Relaxed point defects in Sr9Sn3O2 (P-3m1)

Each is one defect in a periodic cell, named by the atoms that it adds and removes. Nearby atoms may have rearranged, and its site needn't be the most stable one. Unless it was free, the lattice is the bulk crystal's, which may come from another functional.

In in place of one Sn atom (InO8Sn11Sr36, charge -1), relaxed in r2SCAN:
56
Lattice="-7.3854 0 9.0531 -7.3854 0 -9.0531 0 -12.7919 0" pbc="T T T"
Sn -7.247 -12.721 -8.722
Sr -7.257 -6.313 -8.702
O -7.258 -8.472 -7.258
Sr -9.104 -7.501 -5.788
Sr -9.046 -0.991 -5.752
Sr -7.247 -10.606 -5.703
Sr -5.554 -7.404 -5.685
Sn -7.256 -4.141 -5.736
Sr -5.394 -0.963 -5.689
O -7.249 -12.738 -4.214
Sr -9.112 -11.684 -2.745
Sr -5.471 -11.641 -2.677
In -7.246 -8.47 -2.697
Sr -8.971 -5.252 -2.715
Sn -10.928 -2.05 -2.691
Sn -3.553 -2.052 -2.69
Sr -7.255 -2.033 -2.708
Sr -10.91 -8.504 -2.631
Sr -3.594 -8.512 -2.645
Sr -5.39 -5.175 -2.612
O -10.945 -10.611 -1.162
O -3.546 -10.612 -1.163
O -7.243 -4.144 -1.175
Sr -9.08 -9.613 0.213
Sn -7.25 -12.752 0.309
Sr -10.957 -12.724 0.321
Sr -3.553 -12.724 0.318
Sr -5.307 -9.539 0.294
Sr -1.648 -9.549 0.295
Sn -10.97 -6.293 0.332
Sr -7.249 -6.26 0.258
Sn -3.534 -6.296 0.331
Sr -9.135 -3.124 0.263
Sr -5.438 -3.077 0.333
Sr -1.738 -3.126 0.297
Sr -12.756 -9.489 0.373
Sr -12.833 -3.077 0.369
O -10.964 -2.046 1.8
O -3.539 -2.045 1.801
Sn -10.963 -10.615 3.322
Sr -7.236 -10.598 3.342
Sn -3.552 -10.619 3.323
Sr -9.2 -7.429 3.261
Sn -7.263 -4.16 3.326
Sr -10.961 -4.128 3.272
Sr -3.525 -4.126 3.271
Sr -9.135 -1.04 3.252
Sr -5.305 -1.012 3.314
Sr -5.473 -7.323 3.392
Sr -9.206 -11.64 6.377
Sn -7.238 -8.462 6.398
Sr -8.99 -5.276 6.383
Sr -7.26 -2.107 6.407
Sr -5.37 -11.604 6.452
Sr -5.373 -5.188 6.49
O -7.243 -4.173 7.9

In in place of one Sn atom (InO8Sn11Sr36, charge +1), relaxed in r2SCAN:
56
Lattice="-7.3854 0 9.0531 -7.3854 0 -9.0531 0 -12.7919 0" pbc="T T T"
O -7.398 -8.504 -7.557
Sr -7.398 -10.579 -6.106
Sr -9.198 -7.486 -6.1
Sr -5.609 -7.479 -6.083
Sr -9.309 -1.095 -6.103
Sr -5.486 -1.096 -6.116
Sn -7.406 -4.265 -6.03
Sr -5.483 -11.681 -2.961
Sn -7.385 -8.538 -3.01
Sr -9.176 -5.297 -2.955
Sr -7.39 -2.198 -2.965
Sn -11.06 -2.14 -3.028
Sn -3.707 -2.141 -3.013
Sr -9.295 -11.679 -2.95
Sr -11.086 -8.572 -2.948
Sr -3.701 -8.576 -2.948
Sr -5.59 -5.286 -2.94
O -11.064 -10.644 -1.483
O -3.718 -10.648 -1.481
O -7.39 -4.256 -1.479
Sr -11.083 -12.782 0.008
Sn -7.395 -12.787 0.007
Sr -3.71 -12.788 0.009
In -0.014 -12.789 0.006
Sr -12.922 -9.576 0.01
Sr -9.238 -9.591 0.009
Sr -5.547 -9.59 0.012
Sr -1.859 -9.588 0.012
Sn -11.077 -6.388 0.01
Sr -7.396 -6.39 0.007
Sn -3.714 -6.393 0.006
Sr -0.01 -6.39 0.007
Sr -12.931 -3.192 0.008
Sr -9.245 -3.191 -0.001
Sr -5.553 -3.188 0.009
Sr -1.871 -3.207 0.001
O -7.399 -8.524 1.493
O -11.07 -2.132 1.496
O -3.724 -2.136 1.499
Sn -11.086 -10.637 3.032
Sr -7.4 -10.584 2.979
Sn -3.726 -10.642 3.038
Sr -9.199 -7.497 2.956
Sr -5.612 -7.483 2.97
Sr -11.088 -4.205 2.962
Sn -7.405 -4.243 3.025
Sr -3.703 -4.208 2.961
Sr -9.304 -1.099 2.977
Sr -5.495 -1.104 2.966
Sn -7.388 -8.513 6.048
Sr -9.301 -11.686 6.129
Sr -5.479 -11.684 6.122
Sr -9.177 -5.301 6.098
Sr -5.589 -5.294 6.115
Sr -7.391 -2.202 6.121
O -7.39 -4.275 7.572

In in place of one Sn atom (InO8Sn11Sr36, atomic moments summing to 0.2 μB), relaxed in r2SCAN:
56
Lattice="-7.3854 0 9.0531 -7.3854 0 -9.0531 0 -12.7919 0" pbc="T T T"
O -7.398 -8.538 -7.601
Sr -7.392 -10.624 -6.098
Sr -9.165 -7.538 -6.123
Sr -5.612 -7.494 -6.075
Sn -7.434 -4.254 -6.061
Sr -9.271 -1.082 -6.116
Sr -5.494 -1.088 -6.095
Sr -9.275 -11.703 -2.976
Sr -5.521 -11.682 -2.98
Sr -3.732 -8.576 -2.979
In -7.409 -8.523 -3.029
Sr -9.138 -5.304 -2.95
Sr -5.584 -5.304 -2.967
Sn -11.079 -2.18 -3.025
Sr -7.388 -2.175 -2.975
Sn -3.681 -2.152 -3.014
Sr -11.073 -8.621 -2.928
O -11.092 -10.683 -1.481
O -3.695 -10.664 -1.491
O -7.39 -4.256 -1.481
Sr -12.93 -9.608 0.004
Sr -9.225 -9.613 -0.013
Sr -5.554 -9.595 -0.021
Sr -1.85 -9.609 -0.024
Sn -11.102 -6.388 -0.02
Sr -7.392 -6.409 -0.01
Sn -3.69 -6.391 0.038
Sr -0.008 -6.401 0
Sr -12.946 -3.189 0.003
Sr -9.243 -3.206 -0.01
Sr -5.556 -3.193 -0.012
Sr -1.856 -3.195 -0.025
Sr -11.081 -0.009 -0.002
Sn -7.398 -0.029 -0.003
Sr -3.711 -0.003 -0.028
O -7.395 -8.532 1.486
O -11.091 -2.149 1.473
O -3.701 -2.135 1.467
Sr -7.399 -10.635 2.945
Sr -5.631 -7.523 2.937
Sr -3.682 -4.185 2.918
Sr -5.506 -1.096 2.949
Sn -11.089 -10.666 2.977
Sn -3.732 -10.642 2.988
Sr -9.214 -7.514 2.955
Sn -7.375 -4.282 3.008
Sr -11.095 -4.228 2.963
Sr -9.288 -1.105 2.955
Sn -7.353 -8.523 6.028
Sr -9.301 -11.699 6.065
Sr -5.518 -11.703 6.088
Sr -9.186 -5.322 6.069
Sr -5.61 -5.281 6.124
Sr -7.4 -2.173 6.082
O -7.388 -4.269 7.561
Sn -7.396 -0.002 9.037

One Sr vacancy (O12Sn18Sr53, net moment 2 μB), relaxed in r2SCAN:
83
Lattice="-11.0781 -6.3959 0 22.1562 0 0 11.0781 6.3959 18.1061" pbc="T T T"
Sr 5.492 -3.317 0.056
Sr -1.767 -3.098 0.056
Sr 9.184 -3.066 0.121
Sr 10.94 -0.025 0.121
Sr 12.981 -3.231 0.267
O 11.137 -2.166 1.436
O -3.698 -2.159 1.463
O 3.714 -2.114 1.463
Sr 16.469 -1.173 2.768
Sr 1.865 -0.884 2.768
Sr -3.595 -4.271 2.872
Sr 5.594 -1.147 2.872
Sn 7.223 -4.38 2.987
Sn -7.245 -4.345 3.029
Sn 0.02 -4.065 2.987
Sr 3.564 -4.133 3.049
Sr 20.132 -1.02 3.049
Sr 10.657 -3.892 3.143
Sr 12.392 -0.887 3.143
Sr 7.615 -2.329 5.897
Sr 9.517 0.965 5.897
Sr 0.186 -2.293 5.955
Sr 14.834 -2.274 5.976
Sn -3.675 -2.191 6.005
Sn 3.752 -2.118 6.005
Sr 16.849 0.986 5.955
Sr 2.001 1.082 5.976
Sn 11.136 -2.165 6.184
Sr 5.59 1.037 6.194
Sr 20.406 0.924 6.385
Sr 13.096 1.054 6.385
O 3.718 2.117 7.548
O 11.111 2.109 7.543
O 18.5 2.115 7.543
Sr -1.934 -3.155 8.826
Sr 5.458 -3.143 8.826
Sr 12.875 -3.17 8.964
Sn 7.411 -0.015 8.986
Sr 16.551 -3.156 9.084
Sr 9.147 -3.126 9.138
Sn 0.041 -0.027 9.092
Sr 3.623 0.036 9.084
Sr 10.974 0.038 9.138
Sn 14.814 -0.022 9.092
Sr 1.733 -3.12 9.179
Sr 18.339 0.06 9.179
O -3.677 -2.147 10.51
O 3.714 -2.138 10.51
O 11.09 -2.139 10.565
Sr -1.798 -1.156 11.933
Sr 5.643 -1.181 11.874
Sr 7.537 2.1 11.874
Sr 14.873 2.135 11.933
Sr 12.971 -1.138 11.954
Sn 3.696 2.13 12.016
Sr 22.242 2.127 11.954
Sn 11.108 2.124 12.063
Sn 18.485 2.11 12.063
Sr 9.413 -1.171 12.224
Sr 16.763 -1.229 12.179
Sr 2.06 -1.11 12.179
Sr 5.364 1.167 14.921
Sr 12.748 1.104 15.108
Sr 20.189 1.2 15.108
Sn 14.75 4.247 15.084
Sn 22.131 4.278 15.132
Sn 29.546 4.291 15.084
Sr 16.6 1.12 15.176
Sr 9.155 1.163 15.247
Sr 11.022 4.252 15.176
Sr 18.341 4.282 15.247
Sr 23.926 1.186 15.292
Sr 25.707 4.27 15.292
O 18.409 2.147 16.642
O 25.848 2.133 16.606
O 11.038 2.172 16.642
Sn 7.316 0.04 18.001
Sr 5.639 3.114 17.993
Sr 14.893 6.351 17.993
Sn 14.71 0.017 18.087
Sr 18.503 0.003 18.086
Sn 22.111 0.044 18.087
Sr 12.942 3.162 18.086

One interstitial H atom (HO6Sn9Sr27), relaxed in r2SCAN with the lattice free:
43
Lattice="0 0 9.0269 11.0532 6.3816 0 -11.0532 6.3816 0" pbc="T T T"
Sn 0.001 0 0.041
Sr -5.525 3.191 0.041
Sr -1.845 3.198 0.041
Sr 1.848 3.198 0.041
Sr 5.528 3.191 0.041
Sr -7.359 6.382 0.041
Sn -3.683 6.382 0.041
Sr 0.001 6.382 0.041
Sn 3.686 6.382 0.041
Sr 7.362 6.382 0.041
Sr -1.845 9.565 0.041
Sr 1.848 9.565 0.041
O 0.001 4.246 1.523
O -7.375 4.259 1.523
O 7.378 4.259 1.523
Sr 0.001 2.207 2.975
Sr -9.141 5.279 2.975
Sr -5.563 5.29 2.997
Sr -1.798 5.299 2.997
Sr 1.801 5.299 2.997
Sr 5.566 5.29 2.997
Sr 9.144 5.279 2.975
Sr -3.688 8.556 2.997
Sr 3.691 8.556 2.997
Sn -3.647 2.107 3.053
Sn 3.65 2.107 3.053
Sn 0.001 8.55 3.053
H 0.001 0 4.554
Sr -1.909 1.103 6.133
Sr 1.912 1.103 6.133
Sr -3.688 4.208 6.112
Sn 0.001 4.214 6.056
Sr 3.691 4.208 6.112
Sn -7.403 4.275 6.056
Sn 7.406 4.275 6.056
Sr -5.563 7.473 6.112
Sr -1.798 7.464 6.112
Sr 1.801 7.464 6.112
Sr 5.566 7.473 6.112
Sr 0.001 10.557 6.133
O -3.675 2.123 7.586
O 3.678 2.123 7.586
O 0.001 8.518 7.586
